Relaxed surfaces of Mo8O23 (P2/c)

Miller indices refer to the conventional cell with roughly a = 13.4 Å, b = 4.1 Å, c = 16.9 Å, beta = 106.2°. A slab's termination, or an adsorbate's site, needn't be the most stable one. Unless it was free, the lattice is the bulk crystal's, which may come from another functional.

A (010) slab with O added as an adsorbate (Mo32O93), relaxed in r2SCAN+U with the first 54 atoms held:
125
Lattice="13.4144 0 0 -4.773 16.3 0 0 0 22.8028" pbc="T T F"
O 6.993 1.275 5.855
O 4.03 6.87 5.859
O 1.539 9.423 5.975
O 4.712 15.027 5.972
O 1.295 3.812 6.056
O 9.74 4.334 6.058
O 9.933 9.621 6.072
O -3.688 14.821 6.073
Mo 6.956 1.461 7.51
Mo 4.068 6.686 7.515
Mo 1.402 9.479 7.634
Mo 4.85 14.969 7.63
Mo 1.37 4.059 7.689
Mo 9.653 4.089 7.691
Mo 9.775 9.485 7.711
Mo -3.524 14.963 7.712
O 5.285 2.317 7.75
O 8.148 2.771 7.816
O 2.872 5.379 7.823
O 5.737 5.829 7.755
O 10.848 2.547 7.908
O 0.169 5.601 7.893
O 8.242 8.214 7.868
O 0.313 10.97 7.889
O 8.388 10.98 7.927
O -2.136 13.471 7.929
O 5.94 13.478 7.881
O -1.992 16.237 7.858
O 11.046 8.024 8.049
O 0.233 8.179 7.996
O 3.188 16.189 8.049
O 6.021 16.269 7.991
O -0.021 0.123 8.051
O 5.485 8.174 8.104
O 3.065 8.261 8.052
O 2.997 10.64 8.126
O 5.76 10.921 8.143
O 0.491 13.526 8.146
O 3.255 13.809 8.12
O 0.767 16.272 8.099
O 2.694 2.621 8.168
O 8.329 5.53 8.159
O -0.009 2.772 8.334
O 11.03 5.375 8.344
O -2.259 10.817 8.322
O 8.511 13.632 8.33
Mo 3.83 1.283 8.471
Mo 12.182 1.443 8.54
Mo -1.158 6.703 8.54
Mo 7.192 6.866 8.474
Mo -1.074 12.157 8.529
Mo 7.325 12.291 8.529
Mo 4.514 9.759 8.623
Mo 1.738 14.69 8.62
O 6.915 1.578 9.995
O 4.132 6.541 9.982
O 9.568 3.903 10.09
O 1.44 4.199 10.088
O 1.535 9.291 10.131
O 9.575 9.443 10.074
O 3.919 1.243 10.168
O 11.85 1.398 10.212
O -0.925 6.812 10.234
O 7.144 6.928 10.175
O 7.189 12.119 10.22
O -0.875 12.283 10.21
O 4.767 15.031 10.161
O -3.344 15.052 10.198
O 4.511 9.719 10.326
O 1.738 14.709 10.323
Mo 6.913 1.583 11.696
Mo 4.133 6.491 11.683
Mo 1.283 3.972 11.77
Mo 9.714 4.111 11.775
Mo 1.49 9.34 11.83
Mo 9.787 9.537 11.769
O 0.055 2.652 11.935
Mo -3.47 14.723 11.918
Mo 4.794 14.985 11.861
O 8.367 16.223 11.912
O 10.913 5.441 11.96
O -2.338 10.803 12
O 2.879 5.337 12.143
O 0.369 10.691 12.146
O 2.734 0.01 12.195
O 5.394 2.478 12.203
O 8.154 2.746 12.183
O 5.653 5.614 12.177
O 3.16 8.071 12.23
O 10.989 8.19 12.237
O -2.141 13.515 12.161
O 8.628 13.5 12.154
O 5.958 13.695 12.233
O 3.093 16.293 12.206
O 5.465 0.096 12.267
O 5.579 7.996 12.252
O 8.393 8.116 12.342
O 2.649 2.801 12.435
O 10.769 2.815 12.414
O 0.244 5.282 12.398
O 8.338 5.317 12.419
O 0.395 8.026 12.432
O 8.498 10.716 12.385
O 10.517 0.128 12.471
Mo 12.145 1.236 12.479
O 5.769 10.888 12.454
O 0.511 13.469 12.483
O 3.347 13.947 12.538
Mo -1.143 6.767 12.59
O 2.92 10.416 12.568
Mo -0.958 12.086 12.591
Mo 3.802 1.344 12.672
Mo 7.233 6.789 12.681
Mo 7.263 12.195 12.672
Mo 4.587 9.577 12.794
Mo 1.665 14.808 12.786
O -3.405 15.434 13.692
O 12.457 1.304 14.115
O -1.306 6.637 14.23
O -1.08 11.924 14.234
O 3.906 1.243 14.33
O 7.086 6.83 14.338
O 7.287 12.33 14.317
O 4.655 9.401 14.449
O 1.639 14.982 14.442

A (010) slab with O added as an adsorbate (Mo32O93), relaxed in r2SCAN+U with the first 54 atoms held:
125
Lattice="13.4144 0 0 -4.773 16.3 0 0 0 22.8028" pbc="T T F"
O 6.993 1.275 5.855
O 4.03 6.87 5.859
O 1.539 9.423 5.975
O 4.712 15.027 5.972
O 1.295 3.812 6.056
O 9.74 4.334 6.058
O 9.933 9.621 6.072
O -3.688 14.821 6.073
Mo 6.956 1.461 7.51
Mo 4.068 6.686 7.515
Mo 1.402 9.479 7.634
Mo 4.85 14.969 7.63
Mo 1.37 4.059 7.689
Mo 9.653 4.089 7.691
Mo 9.775 9.485 7.711
Mo -3.524 14.963 7.712
O 5.285 2.317 7.75
O 8.148 2.771 7.816
O 2.872 5.379 7.823
O 5.737 5.829 7.755
O 10.848 2.547 7.908
O 0.169 5.601 7.893
O 8.242 8.214 7.868
O 0.313 10.97 7.889
O 8.388 10.98 7.927
O -2.136 13.471 7.929
O 5.94 13.478 7.881
O -1.992 16.237 7.858
O 11.046 8.024 8.049
O 0.233 8.179 7.996
O 3.188 16.189 8.049
O 6.021 16.269 7.991
O -0.021 0.123 8.051
O 5.485 8.174 8.104
O 3.065 8.261 8.052
O 2.997 10.64 8.126
O 5.76 10.921 8.143
O 0.491 13.526 8.146
O 3.255 13.809 8.12
O 0.767 16.272 8.099
O 2.694 2.621 8.168
O 8.329 5.53 8.159
O -0.009 2.772 8.334
O 11.03 5.375 8.344
O -2.259 10.817 8.322
O 8.511 13.632 8.33
Mo 3.83 1.283 8.471
Mo 12.182 1.443 8.54
Mo -1.158 6.703 8.54
Mo 7.192 6.866 8.474
Mo -1.074 12.157 8.529
Mo 7.325 12.291 8.529
Mo 4.514 9.759 8.623
Mo 1.738 14.69 8.62
O 6.942 1.569 10.012
O 4.14 6.557 9.979
O 9.581 3.881 10.099
O 1.458 4.168 10.086
O 1.546 9.274 10.124
O 9.609 9.416 10.095
O 3.961 1.285 10.16
O 11.805 1.427 10.203
O -0.918 6.792 10.235
O 7.15 6.935 10.177
O 7.178 12.085 10.214
O -0.915 12.276 10.218
O 4.792 15.01 10.161
O 4.513 9.72 10.327
O 1.736 14.7 10.323
O -3.372 15.153 10.256
Mo 6.948 1.557 11.713
Mo 4.129 6.501 11.68
Mo 1.286 3.882 11.759
Mo 9.719 4.073 11.785
Mo 1.491 9.318 11.821
Mo 9.823 9.441 11.787
O 8.174 16.095 11.782
O 0.058 2.575 11.878
Mo 4.812 14.931 11.862
O 10.938 5.395 11.981
Mo -3.455 14.742 12.005
O 2.896 5.337 12.117
O 0.341 10.647 12.129
O -2.386 10.769 12.095
O 8.613 13.35 12.082
O -1.857 16.242 12.086
O 5.443 2.452 12.23
O 8.184 2.736 12.214
O 5.665 5.633 12.188
O -2.381 8.138 12.179
O 3.173 8.077 12.236
O 5.988 13.657 12.231
O 3.103 16.248 12.2
O 5.52 0.081 12.286
O 5.6 8.032 12.253
O -2.167 13.477 12.313
Mo 12.111 1.161 12.43
O 2.654 2.774 12.416
O 10.77 2.781 12.42
O 0.267 5.205 12.438
O 8.351 5.33 12.41
O 0.43 7.969 12.407
O 8.425 8.112 12.357
O 8.452 10.672 12.437
O 5.757 10.954 12.425
O 10.439 0.105 12.515
O 0.502 13.436 12.467
O 3.353 13.896 12.505
Mo -1.089 6.689 12.582
O 2.917 10.413 12.551
Mo -0.966 12.062 12.626
Mo 7.37 12.145 12.627
Mo 3.837 1.292 12.653
Mo 7.233 6.775 12.68
Mo 4.603 9.609 12.767
Mo 1.678 14.768 12.772
O -3.661 15.493 13.53
O 12.526 1.204 14.043
O -1.289 6.641 14.222
O 3.867 1.152 14.315
O 7.088 6.815 14.336
O -0.988 11.857 14.269
O 7.34 12.338 14.277
O 4.674 9.446 14.424
O 1.667 14.914 14.43

A (010) slab with O added as an adsorbate (Mo32O93, net moment 2 μB), relaxed in r2SCAN+U with the first 54 atoms held:
125
Lattice="13.4144 0 0 -4.773 16.3 0 0 0 22.8028" pbc="T T F"
O 6.993 1.275 5.855
O 4.03 6.87 5.859
O 1.539 9.423 5.975
O 4.712 15.027 5.972
O 1.295 3.812 6.056
O 9.74 4.334 6.058
O 9.933 9.621 6.072
O -3.688 14.821 6.073
Mo 6.956 1.461 7.51
Mo 4.068 6.686 7.515
Mo 1.402 9.479 7.634
Mo 4.85 14.969 7.63
Mo 1.37 4.059 7.689
Mo 9.653 4.089 7.691
Mo 9.775 9.485 7.711
Mo -3.524 14.963 7.712
O 5.285 2.317 7.75
O 8.148 2.771 7.816
O 2.872 5.379 7.823
O 5.737 5.829 7.755
O 10.848 2.547 7.908
O 0.169 5.601 7.893
O 8.242 8.214 7.868
O 0.313 10.97 7.889
O 8.388 10.98 7.927
O -2.136 13.471 7.929
O 5.94 13.478 7.881
O -1.992 16.237 7.858
O 11.046 8.024 8.049
O 0.233 8.179 7.996
O 3.188 16.189 8.049
O 6.021 16.269 7.991
O -0.021 0.123 8.051
O 5.485 8.174 8.104
O 3.065 8.261 8.052
O 2.997 10.64 8.126
O 5.76 10.921 8.143
O 0.491 13.526 8.146
O 3.255 13.809 8.12
O 0.767 16.272 8.099
O 2.694 2.621 8.168
O 8.329 5.53 8.159
O -0.009 2.772 8.334
O 11.03 5.375 8.344
O -2.259 10.817 8.322
O 8.511 13.632 8.33
Mo 3.83 1.283 8.471
Mo 12.182 1.443 8.54
Mo -1.158 6.703 8.54
Mo 7.192 6.866 8.474
Mo -1.074 12.157 8.529
Mo 7.325 12.291 8.529
Mo 4.514 9.759 8.623
Mo 1.738 14.69 8.62
O 6.956 1.549 10.014
O 4.13 6.535 9.978
O 9.602 3.878 10.103
O 1.466 4.167 10.086
O 1.547 9.284 10.131
O 9.598 9.431 10.103
O 3.962 1.279 10.16
O 11.803 1.433 10.202
O -0.925 6.804 10.236
O 7.143 6.925 10.177
O 7.168 12.084 10.213
O -0.918 12.287 10.217
O 4.8 15.012 10.154
O 4.516 9.715 10.327
O 1.741 14.699 10.323
O -3.326 15.161 10.252
Mo 6.966 1.54 11.715
Mo 4.129 6.483 11.678
Mo 1.292 3.893 11.759
Mo 9.734 4.072 11.789
Mo 1.497 9.342 11.829
Mo 9.771 9.451 11.798
O 8.203 16.111 11.758
O 0.063 2.584 11.881
Mo 4.81 14.953 11.854
O 10.926 5.42 11.993
O 8.675 13.354 12.014
Mo -3.527 14.726 11.985
O 2.892 5.328 12.136
O 0.382 10.706 12.132
O -2.294 10.778 12.101
O -1.81 16.215 12.11
O 5.468 2.437 12.226
O 8.216 2.707 12.208
O 5.662 5.599 12.174
O 3.169 8.066 12.221
O 11.02 8.167 12.233
O 6.005 13.689 12.239
O 3.128 16.223 12.21
O 5.552 0.063 12.3
O 5.592 7.983 12.255
O 8.418 8.074 12.317
Mo 12.127 1.168 12.426
O 2.656 2.761 12.402
O 10.8 2.798 12.433
O 0.259 5.224 12.409
O 8.339 5.289 12.411
O 0.43 8.007 12.416
O 8.539 10.661 12.424
O 0.518 13.391 12.442
O -2.115 13.462 12.356
O 10.462 0.124 12.497
O 5.79 10.869 12.458
O 3.366 13.877 12.491
Mo -1.098 6.713 12.589
O 2.93 10.406 12.557
Mo -1.016 12.062 12.602
Mo 3.846 1.286 12.657
Mo 7.228 6.741 12.667
Mo 7.304 12.175 12.654
Mo 4.604 9.563 12.788
Mo 1.688 14.732 12.759
O -3.654 15.483 13.514
O 12.544 1.193 14.039
O -1.259 6.636 14.231
O 3.886 1.162 14.322
O 7.095 6.798 14.324
O -0.991 11.867 14.254
O 7.339 12.353 14.296
O 4.658 9.388 14.444
O 1.674 14.862 14.419

A (010) slab with O2H added as an adsorbate (HMo32O94, net moment 1 μB), relaxed in r2SCAN+U with the first 54 atoms held:
127
Lattice="13.4144 0 0 -4.773 16.3 0 0 0 22.8028" pbc="T T F"
O 6.993 1.275 5.855
O 4.03 6.87 5.859
O 1.539 9.423 5.975
O 4.712 15.027 5.972
O 1.295 3.812 6.056
O 9.74 4.334 6.058
O 9.933 9.621 6.072
O -3.688 14.821 6.073
Mo 6.956 1.461 7.51
Mo 4.068 6.686 7.515
Mo 1.402 9.479 7.634
Mo 4.85 14.969 7.63
Mo 1.37 4.059 7.689
Mo 9.653 4.089 7.691
Mo 9.775 9.485 7.711
Mo -3.524 14.963 7.712
O 5.285 2.317 7.75
O 8.148 2.771 7.816
O 2.872 5.379 7.823
O 5.737 5.829 7.755
O 10.848 2.547 7.908
O 0.169 5.601 7.893
O 8.242 8.214 7.868
O 0.313 10.97 7.889
O 8.388 10.98 7.927
O -2.136 13.471 7.929
O 5.94 13.478 7.881
O -1.992 16.237 7.858
O 11.046 8.024 8.049
O 0.233 8.179 7.996
O 3.188 16.189 8.049
O 6.021 16.269 7.991
O -0.021 0.123 8.051
O 5.485 8.174 8.104
O 3.065 8.261 8.052
O 2.997 10.64 8.126
O 5.76 10.921 8.143
O 0.491 13.526 8.146
O 3.255 13.809 8.12
O 0.767 16.272 8.099
O 2.694 2.621 8.168
O 8.329 5.53 8.159
O -0.009 2.772 8.334
O 11.03 5.375 8.344
O -2.259 10.817 8.322
O 8.511 13.632 8.33
Mo 3.83 1.283 8.471
Mo 12.182 1.443 8.54
Mo -1.158 6.703 8.54
Mo 7.192 6.866 8.474
Mo -1.074 12.157 8.529
Mo 7.325 12.291 8.529
Mo 4.514 9.759 8.623
Mo 1.738 14.69 8.62
O 6.93 1.591 10.005
O 4.124 6.551 9.987
O 9.56 3.933 10.088
O 1.41 4.203 10.093
O 1.526 9.314 10.129
O 9.568 9.449 10.069
O 3.938 1.256 10.165
O 11.915 1.352 10.226
O -0.932 6.811 10.235
O 7.14 6.933 10.175
O 7.154 12.097 10.212
O -0.899 12.307 10.212
O -3.355 15.032 10.18
O 4.749 15.056 10.152
O 4.512 9.725 10.326
O 1.738 14.714 10.323
Mo 6.919 1.606 11.706
Mo 4.119 6.513 11.688
Mo 1.29 3.996 11.777
Mo 9.703 4.12 11.773
Mo 1.471 9.372 11.827
Mo 9.778 9.553 11.764
Mo 4.782 15.014 11.85
Mo -3.522 14.754 11.906
O 0.056 2.668 11.997
O 10.901 5.451 11.991
O -2.35 10.824 11.992
O 8.568 13.496 11.98
O 2.732 0.022 12.143
O 2.859 5.356 12.149
O 0.351 10.724 12.135
O 8.477 16.247 12.118
O 7.878 0.011 12.228
O 5.41 2.496 12.199
O 8.171 2.766 12.203
O 5.636 5.634 12.187
O 3.148 8.09 12.226
O 10.983 8.207 12.232
O -2.204 13.552 12.212
O 5.927 13.708 12.211
O 5.473 0.117 12.255
O 5.57 8.01 12.253
O 8.387 8.139 12.345
O 10.573 0.129 12.44
O 2.659 2.808 12.38
O 10.787 2.815 12.362
O 0.229 5.302 12.396
O 8.324 5.342 12.397
O 0.383 8.05 12.423
O 8.49 10.739 12.368
Mo 12.156 1.281 12.539
O 5.763 10.898 12.475
O 0.482 13.501 12.484
O 3.331 13.961 12.533
Mo 3.787 1.324 12.625
Mo -1.151 6.783 12.592
O 2.909 10.435 12.562
Mo -0.985 12.121 12.595
Mo 7.266 12.228 12.621
Mo 7.227 6.809 12.679
Mo 4.578 9.592 12.798
Mo 1.66 14.822 12.786
O -3.532 15.158 13.864
O 12.333 1.409 14.188
O -1.304 6.672 14.234
O -1.083 11.91 14.232
O 3.848 1.22 14.296
O 7.089 6.839 14.337
O 7.333 12.427 14.261
O 1.631 15.001 14.443
O 4.63 9.404 14.453
O -2.358 14.864 14.592
H -2.278 15.654 15.149

A (010) slab with O2H added as an adsorbate (HMo32O94, net moment 1 μB), relaxed in r2SCAN+U with the first 54 atoms held:
127
Lattice="13.4144 0 0 -4.773 16.3 0 0 0 22.8028" pbc="T T F"
O 6.993 1.275 5.855
O 4.03 6.87 5.859
O 1.539 9.423 5.975
O 4.712 15.027 5.972
O 1.295 3.812 6.056
O 9.74 4.334 6.058
O 9.933 9.621 6.072
O -3.688 14.821 6.073
Mo 6.956 1.461 7.51
Mo 4.068 6.686 7.515
Mo 1.402 9.479 7.634
Mo 4.85 14.969 7.63
Mo 1.37 4.059 7.689
Mo 9.653 4.089 7.691
Mo 9.775 9.485 7.711
Mo -3.524 14.963 7.712
O 5.285 2.317 7.75
O 8.148 2.771 7.816
O 2.872 5.379 7.823
O 5.737 5.829 7.755
O 10.848 2.547 7.908
O 0.169 5.601 7.893
O 8.242 8.214 7.868
O 0.313 10.97 7.889
O 8.388 10.98 7.927
O -2.136 13.471 7.929
O 5.94 13.478 7.881
O -1.992 16.237 7.858
O 11.046 8.024 8.049
O 0.233 8.179 7.996
O 3.188 16.189 8.049
O 6.021 16.269 7.991
O -0.021 0.123 8.051
O 5.485 8.174 8.104
O 3.065 8.261 8.052
O 2.997 10.64 8.126
O 5.76 10.921 8.143
O 0.491 13.526 8.146
O 3.255 13.809 8.12
O 0.767 16.272 8.099
O 2.694 2.621 8.168
O 8.329 5.53 8.159
O -0.009 2.772 8.334
O 11.03 5.375 8.344
O -2.259 10.817 8.322
O 8.511 13.632 8.33
Mo 3.83 1.283 8.471
Mo 12.182 1.443 8.54
Mo -1.158 6.703 8.54
Mo 7.192 6.866 8.474
Mo -1.074 12.157 8.529
Mo 7.325 12.291 8.529
Mo 4.514 9.759 8.623
Mo 1.738 14.69 8.62
O 6.915 1.577 9.997
O 4.119 6.561 9.986
O 9.554 3.946 10.086
O 1.438 4.212 10.083
O 1.505 9.359 10.133
O 9.561 9.445 10.077
O 3.938 1.259 10.165
O 11.905 1.367 10.225
O -0.931 6.819 10.236
O 7.14 6.935 10.176
O 7.163 12.089 10.212
O -0.905 12.303 10.212
O -3.304 14.964 10.198
O 4.746 15.057 10.153
O 4.514 9.731 10.326
O 1.74 14.709 10.323
Mo 6.915 1.592 11.699
Mo 4.11 6.54 11.688
Mo 1.294 3.996 11.767
Mo 9.681 4.151 11.771
Mo 1.445 9.431 11.833
Mo 9.747 9.515 11.771
Mo -3.67 14.91 11.909
Mo 4.779 14.998 11.853
O 0.085 2.688 11.967
O 10.891 5.477 11.978
O -2.335 10.831 12.029
O 8.569 13.498 11.99
O 2.68 0.063 12.127
O 0.338 10.775 12.149
O 8.493 16.238 12.055
O 7.86 0.007 12.229
O 5.449 0.09 12.237
O 5.409 2.478 12.212
O 8.147 2.781 12.174
O 2.869 5.382 12.161
O 5.635 5.654 12.198
O 3.147 8.118 12.215
O 10.986 8.22 12.222
O -2.199 13.535 12.23
O 5.916 13.666 12.198
O 5.569 8.033 12.258
O 8.378 8.15 12.335
O 10.567 0.075 12.447
O 2.686 2.832 12.389
O 10.741 2.855 12.402
O 0.25 5.326 12.388
O 8.311 5.36 12.411
O 0.388 8.082 12.422
O 8.519 10.75 12.375
O 0.467 13.458 12.445
O 5.774 10.9 12.475
Mo 3.78 1.327 12.623
Mo 12.087 1.36 12.57
Mo -1.134 6.793 12.584
O 2.905 10.469 12.552
Mo -1.113 12.181 12.559
Mo 7.277 12.231 12.622
O 3.31 13.958 12.551
Mo 7.197 6.818 12.687
Mo 4.565 9.615 12.795
Mo 1.63 14.792 12.766
O -3.448 15.077 13.862
O 12.326 1.434 14.205
O -1.299 6.687 14.224
O -1.144 11.98 14.212
O 3.835 1.203 14.295
O 7.077 6.862 14.345
O 7.337 12.427 14.263
O 1.568 14.973 14.422
O 4.609 9.429 14.451
O -2.256 14.81 14.562
H -2.134 15.638 15.052

A (010) slab with O2H added as an adsorbate (HMo32O94, net moment 1 μB), relaxed in r2SCAN+U with the first 54 atoms held:
127
Lattice="13.4144 0 0 -4.773 16.3 0 0 0 22.8028" pbc="T T F"
O 6.993 1.275 5.855
O 4.03 6.87 5.859
O 1.539 9.423 5.975
O 4.712 15.027 5.972
O 1.295 3.812 6.056
O 9.74 4.334 6.058
O 9.933 9.621 6.072
O -3.688 14.821 6.073
Mo 6.956 1.461 7.51
Mo 4.068 6.686 7.515
Mo 1.402 9.479 7.634
Mo 4.85 14.969 7.63
Mo 1.37 4.059 7.689
Mo 9.653 4.089 7.691
Mo 9.775 9.485 7.711
Mo -3.524 14.963 7.712
O 5.285 2.317 7.75
O 8.148 2.771 7.816
O 2.872 5.379 7.823
O 5.737 5.829 7.755
O 10.848 2.547 7.908
O 0.169 5.601 7.893
O 8.242 8.214 7.868
O 0.313 10.97 7.889
O 8.388 10.98 7.927
O -2.136 13.471 7.929
O 5.94 13.478 7.881
O -1.992 16.237 7.858
O 11.046 8.024 8.049
O 0.233 8.179 7.996
O 3.188 16.189 8.049
O 6.021 16.269 7.991
O -0.021 0.123 8.051
O 5.485 8.174 8.104
O 3.065 8.261 8.052
O 2.997 10.64 8.126
O 5.76 10.921 8.143
O 0.491 13.526 8.146
O 3.255 13.809 8.12
O 0.767 16.272 8.099
O 2.694 2.621 8.168
O 8.329 5.53 8.159
O -0.009 2.772 8.334
O 11.03 5.375 8.344
O -2.259 10.817 8.322
O 8.511 13.632 8.33
Mo 3.83 1.283 8.471
Mo 12.182 1.443 8.54
Mo -1.158 6.703 8.54
Mo 7.192 6.866 8.474
Mo -1.074 12.157 8.529
Mo 7.325 12.291 8.529
Mo 4.514 9.759 8.623
Mo 1.738 14.69 8.62
O 6.903 1.596 9.995
O 4.122 6.554 9.995
O 9.565 3.94 10.091
O 1.449 4.212 10.085
O 1.507 9.355 10.134
O 9.572 9.471 10.065
O -3.347 14.965 10.09
O 4.749 15.076 10.135
O 3.897 1.218 10.171
O 11.94 1.344 10.23
O -0.933 6.822 10.233
O 7.14 6.932 10.175
O 7.184 12.102 10.216
O -0.914 12.329 10.214
O 4.514 9.735 10.326
O 1.742 14.714 10.323
Mo 6.903 1.611 11.697
Mo 4.123 6.533 11.696
Mo 1.314 4.021 11.771
Mo 9.701 4.131 11.776
Mo 1.448 9.422 11.833
Mo 9.787 9.575 11.76
Mo -3.548 14.864 11.792
Mo 4.809 15.009 11.835
O 0.11 2.695 11.987
O 10.909 5.462 11.987
O -2.376 10.884 11.987
O 8.623 13.542 12.024
O 0.325 10.766 12.145
O 8.626 16.226 12.13
O 7.87 0.036 12.214
O 5.45 0.108 12.249
O 5.379 2.484 12.205
O 8.141 2.79 12.18
O 2.882 5.358 12.177
O 5.647 5.658 12.197
O 3.151 8.107 12.219
O 10.992 8.241 12.234
O 5.934 13.667 12.152
O 2.637 0.009 12.274
O 5.571 8.033 12.253
O 8.39 8.152 12.325
O -2.204 13.665 12.271
O 10.626 0.059 12.434
O 2.684 2.793 12.412
O 10.78 2.826 12.378
O 0.24 5.33 12.367
O 8.339 5.36 12.418
O 0.383 8.085 12.433
O 8.491 10.743 12.389
O 5.776 10.911 12.49
O 0.487 13.524 12.483
Mo 12.159 1.349 12.57
Mo -1.145 6.795 12.586
O 2.907 10.459 12.557
Mo -1.025 12.192 12.59
Mo 7.282 12.242 12.625
O 3.346 13.987 12.564
Mo 3.784 1.324 12.665
Mo 7.234 6.826 12.681
Mo 4.575 9.612 12.795
Mo 1.673 14.833 12.791
O 12.347 1.438 14.214
O -1.298 6.674 14.229
O -1.116 11.987 14.234
O -3.671 15.001 14.224
O 3.892 1.243 14.331
O 7.098 6.877 14.34
O 7.338 12.469 14.265
O 1.621 15.024 14.449
O 4.615 9.421 14.451
O -2.496 14.872 14.813
H -2.68 15.061 15.755

A (010) slab with O2H added as an adsorbate (HMo32O94, net moment 1 μB), relaxed in r2SCAN+U with the first 54 atoms held:
127
Lattice="13.4144 0 0 -4.773 16.3 0 0 0 22.8028" pbc="T T F"
O 6.993 1.275 5.855
O 4.03 6.87 5.859
O 1.539 9.423 5.975
O 4.712 15.027 5.972
O 1.295 3.812 6.056
O 9.74 4.334 6.058
O 9.933 9.621 6.072
O -3.688 14.821 6.073
Mo 6.956 1.461 7.51
Mo 4.068 6.686 7.515
Mo 1.402 9.479 7.634
Mo 4.85 14.969 7.63
Mo 1.37 4.059 7.689
Mo 9.653 4.089 7.691
Mo 9.775 9.485 7.711
Mo -3.524 14.963 7.712
O 5.285 2.317 7.75
O 8.148 2.771 7.816
O 2.872 5.379 7.823
O 5.737 5.829 7.755
O 10.848 2.547 7.908
O 0.169 5.601 7.893
O 8.242 8.214 7.868
O 0.313 10.97 7.889
O 8.388 10.98 7.927
O -2.136 13.471 7.929
O 5.94 13.478 7.881
O -1.992 16.237 7.858
O 11.046 8.024 8.049
O 0.233 8.179 7.996
O 3.188 16.189 8.049
O 6.021 16.269 7.991
O -0.021 0.123 8.051
O 5.485 8.174 8.104
O 3.065 8.261 8.052
O 2.997 10.64 8.126
O 5.76 10.921 8.143
O 0.491 13.526 8.146
O 3.255 13.809 8.12
O 0.767 16.272 8.099
O 2.694 2.621 8.168
O 8.329 5.53 8.159
O -0.009 2.772 8.334
O 11.03 5.375 8.344
O -2.259 10.817 8.322
O 8.511 13.632 8.33
Mo 3.83 1.283 8.471
Mo 12.182 1.443 8.54
Mo -1.158 6.703 8.54
Mo 7.192 6.866 8.474
Mo -1.074 12.157 8.529
Mo 7.325 12.291 8.529
Mo 4.514 9.759 8.623
Mo 1.738 14.69 8.62
O 6.902 1.593 9.992
O 4.12 6.555 9.994
O 9.561 3.943 10.089
O 1.449 4.212 10.086
O 1.505 9.36 10.135
O 9.57 9.468 10.063
O -3.347 14.978 10.088
O 4.75 15.076 10.135
O 3.893 1.215 10.171
O 11.941 1.342 10.231
O -0.932 6.823 10.233
O 7.139 6.931 10.174
O 7.183 12.099 10.216
O -0.91 12.329 10.214
O 4.514 9.735 10.326
O 1.741 14.713 10.323
Mo 6.902 1.609 11.693
Mo 4.122 6.534 11.696
Mo 1.315 4.02 11.771
Mo 9.7 4.136 11.774
Mo 1.447 9.423 11.835
Mo 9.79 9.577 11.757
Mo -3.55 14.867 11.79
Mo 4.809 15.011 11.836
O 0.111 2.692 11.986
O 10.905 5.468 11.982
O -2.376 10.889 11.973
O 8.626 13.538 12.007
O 8.622 16.225 12.138
O 7.869 0.032 12.211
O 5.379 2.486 12.197
O 8.142 2.783 12.176
O 2.877 5.363 12.178
O 5.644 5.657 12.194
O 3.151 8.111 12.217
O 10.992 8.247 12.238
O 0.323 10.766 12.152
O 5.936 13.67 12.153
O 2.632 0.011 12.289
O 5.449 0.109 12.251
O 5.57 8.032 12.254
O 8.39 8.146 12.322
O -2.201 13.67 12.26
O 10.623 0.063 12.435
O 2.685 2.796 12.41
O 10.78 2.832 12.376
O 0.236 5.327 12.368
O 8.334 5.353 12.422
O 0.385 8.084 12.433
O 8.492 10.737 12.393
O 5.776 10.913 12.488
O 0.489 13.523 12.486
Mo 12.157 1.352 12.569
Mo -1.144 6.796 12.586
O 2.907 10.461 12.559
Mo -1.025 12.197 12.586
Mo 7.284 12.242 12.621
O 3.348 13.986 12.566
Mo 3.785 1.324 12.667
Mo 7.233 6.826 12.68
Mo 4.575 9.614 12.794
Mo 1.675 14.833 12.793
O 12.34 1.445 14.214
O -1.3 6.675 14.228
O -1.133 11.994 14.23
O -3.701 14.955 14.216
O 3.9 1.254 14.331
O 7.096 6.879 14.34
O 7.347 12.473 14.259
O 1.624 15.025 14.45
O 4.616 9.423 14.45
O -2.53 14.866 14.818
H -2.735 14.977 15.769
